Relaxed structures from a DFT study of hexafluorobutadiene adsorbed on amorphous InGaZnO4 with 6.9 OH per nm²

They can include metastable forms and reference structures, such as a clean host or a free molecule. Learned potentials proposed many of the starting structures, and made any amorphous part.

A slab (C4F6Ga12H14In12O55Zn12), relaxed in r2SCAN+rVV10 with the first 49 atoms held:
115
Lattice="10.829 0 0 0.3179 10.7511 0 0 0 33" pbc="T T F"
H 6.159 1.301 5.038
H 9.985 6.903 5
O 6.706 1.677 5.732
H 1.831 8.44 5.737
O 10.09 6.826 5.95
H 6.772 5.285 6.134
O 8.868 9.608 6.05
O 2.513 8.651 6.381
H 3.297 10.146 6.561
Zn 3.717 7.121 6.902
Zn 6.086 3.032 7.03
O 6.423 4.947 6.963
O 2.601 5.678 7.016
In 7.698 0.346 7.124
Zn 0.766 6.134 7.088
Ga 9.493 8.29 7.071
O 3.888 10.652 7.162
O 5.386 7.717 7.442
O 4.489 2.702 8.114
O 0.259 7.92 8.051
O 1.716 3.176 8.243
Zn 1.709 9.127 8.236
Ga 4.83 9.322 8.173
O 7.258 2.042 8.269
In 2.622 1.39 8.402
H 9.552 5.044 8.396
O 10.501 5.272 8.447
O 8.415 7.617 8.45
O 6.345 10.305 8.376
In 3.377 4.463 8.578
In 6.727 6.307 8.645
O 9.246 10.389 8.787
O 0.994 0.127 8.881
O 3.435 8.629 9.243
In 5.629 1.426 9.6
O 8.09 4.944 9.619
O 4.987 5.459 9.582
Ga 10.218 0.599 9.681
O 9.913 2.411 9.734
Zn 8.079 2.971 9.749
In 10.23 7.105 9.838
In 7.68 9.351 9.783
In 0.573 3.853 9.89
O 3.678 0.929 10.12
O 2.184 5.177 10.183
Zn 4.381 7.154 10.381
O 6.287 7.765 10.385
O 6.467 2.804 10.964
Zn 2.419 8.977 10.968
O 0.546 8.562 10.855
O 6.531 0.071 11.026
O 1.443 2.296 11.25
Zn 5.729 4.592 11.227
O 10.392 5.451 11.236
O 9.726 0.358 11.506
Ga 8.671 4.922 11.466
O 8.765 8.29 11.47
Ga 2.858 1.175 11.752
O 3.306 7.368 11.958
Ga 7.113 7.542 12.041
Ga 10.243 9.337 12.098
In 2.495 5.402 12.217
In 10.548 2.178 12.335
O 7.213 5.709 12.272
In 7.244 1.343 12.443
O 2.882 10.203 12.406
O 8.748 3.285 12.613
O 4.431 4.668 12.66
O 3.451 1.957 13.315
O 6.121 8.431 13.287
Zn 4.178 8.557 13.276
O 1.334 4.333 13.613
Ga 4.684 3.243 13.78
O 10.936 9.424 13.768
O 6.419 2.675 13.912
O 8.254 10.711 13.885
O 0.255 1.451 14.144
H 6.262 5.527 14.181
Zn 1.91 10.157 14.168
Ga 7.937 3.726 14.333
Ga 7.15 9.383 14.541
Zn 9.593 0.421 14.83
O 9.264 5.09 14.79
O 2.956 8.498 14.783
In 1.969 2.471 14.872
Ga 0.282 5.068 14.926
O 6.703 5.194 14.984
O 8.392 8.012 14.965
H 1.554 7.177 15.22
Zn 10.299 8.394 15.283
O 3.761 3.611 15.378
O 0.647 6.832 15.38
Ga 8.085 6.341 15.535
O 8.655 2.439 15.614
H 3.467 8.781 15.556
O 2.26 0.531 15.705
O 5.814 9.708 15.7
H 4.233 3.497 16.21
O 0.817 3.784 16.191
H 5.91 10.514 16.215
O 10.422 10.035 16.347
H 1.641 0.352 16.426
H 10.925 3.424 16.722
F 7.624 0.88 16.827
C 8.171 2.165 16.812
F 5.848 2.54 17.157
H 9.902 10.115 17.151
C 7.075 3.073 17.34
O 8.161 6.372 17.369
F 9.203 2.068 17.718
F 9.453 4.611 17.836
C 7.115 4.299 17.861
C 8.259 5.267 18.086
F 5.948 4.873 18.16
F 8.287 5.582 19.408

A slab (Ga12H14In12O55Zn12), relaxed in r2SCAN+rVV10 with the first 49 atoms held:
105
Lattice="10.829 0 0 0.3179 10.7511 0 0 0 29" pbc="T T F"
H 6.159 1.301 5.038
H 9.985 6.903 5
O 6.706 1.677 5.732
H 1.831 8.44 5.737
O 10.09 6.826 5.95
H 6.772 5.285 6.134
O 8.868 9.608 6.05
O 2.513 8.651 6.381
H 3.297 10.146 6.561
Zn 3.717 7.121 6.902
Zn 6.086 3.032 7.03
O 6.423 4.947 6.963
O 2.601 5.678 7.016
In 7.698 0.346 7.124
Zn 0.766 6.134 7.088
Ga 9.493 8.29 7.071
O 3.888 10.652 7.162
O 5.386 7.717 7.442
O 4.489 2.702 8.114
O 0.259 7.92 8.051
O 1.716 3.176 8.243
Zn 1.709 9.127 8.236
Ga 4.83 9.322 8.173
O 7.258 2.042 8.269
In 2.622 1.39 8.402
H 9.552 5.044 8.396
O 10.501 5.272 8.447
O 8.415 7.617 8.45
O 6.345 10.305 8.376
In 3.377 4.463 8.578
In 6.727 6.307 8.645
O 9.246 10.389 8.787
O 0.994 0.127 8.881
O 3.435 8.629 9.243
In 5.629 1.426 9.6
O 8.09 4.944 9.619
O 4.987 5.459 9.582
Ga 10.218 0.599 9.681
O 9.913 2.411 9.734
Zn 8.079 2.971 9.749
In 10.23 7.105 9.838
In 7.68 9.351 9.783
In 0.573 3.853 9.89
O 3.678 0.929 10.12
O 2.184 5.177 10.183
Zn 4.381 7.154 10.381
O 6.287 7.765 10.385
O 6.467 2.804 10.964
Zn 2.419 8.977 10.968
O 0.577 8.52 10.824
O 6.674 0.17 10.958
O 1.42 2.29 11.21
Zn 5.783 4.613 11.243
O 10.392 5.427 11.186
O 8.813 8.27 11.302
O 9.812 0.283 11.487
Ga 8.684 4.929 11.528
Ga 2.835 1.194 11.755
O 3.292 7.369 11.935
Ga 10.257 9.253 12.118
In 2.547 5.416 12.204
O 7.175 5.714 12.186
Ga 7.148 7.599 12.15
In 10.55 2.099 12.352
O 8.778 3.2 12.437
O 2.795 10.239 12.363
In 7.266 1.42 12.457
O 4.453 4.676 12.648
O 5.947 8.895 12.864
Zn 4.112 8.746 13.196
O 3.502 1.956 13.285
O 1.413 4.294 13.487
Ga 4.721 3.247 13.766
O 10.935 9.162 13.765
O 7.945 0.058 13.881
O 6.48 2.789 13.87
O 7.981 7.818 13.878
O 0.393 1.246 14.034
Zn 1.749 10.18 14.19
O 9.389 5.185 14.26
Ga 7.095 9.428 14.272
Ga 8.093 3.692 14.449
H 6.367 5.424 14.45
O 2.979 8.602 14.724
Ga 0.334 5.106 14.766
In 1.959 2.45 14.86
H 1.808 7.13 14.978
Zn 9.45 0.748 15.066
Ga 8.361 6.525 15.136
O 6.981 5.189 15.162
O 0.947 6.76 15.255
O 9.035 2.56 15.448
O 3.812 3.467 15.39
Zn 10.438 8.36 15.473
H 3.5 8.899 15.483
O 2.309 0.551 15.716
O 5.973 9.492 15.671
H 10.462 3.191 15.892
O 0.54 3.66 15.947
H 3.946 4.208 15.986
H 6.185 10.139 16.348
O 10.544 10.202 16.279
H 1.693 0.394 16.444
O 9.175 7.365 16.435
H 10.157 10.188 17.16
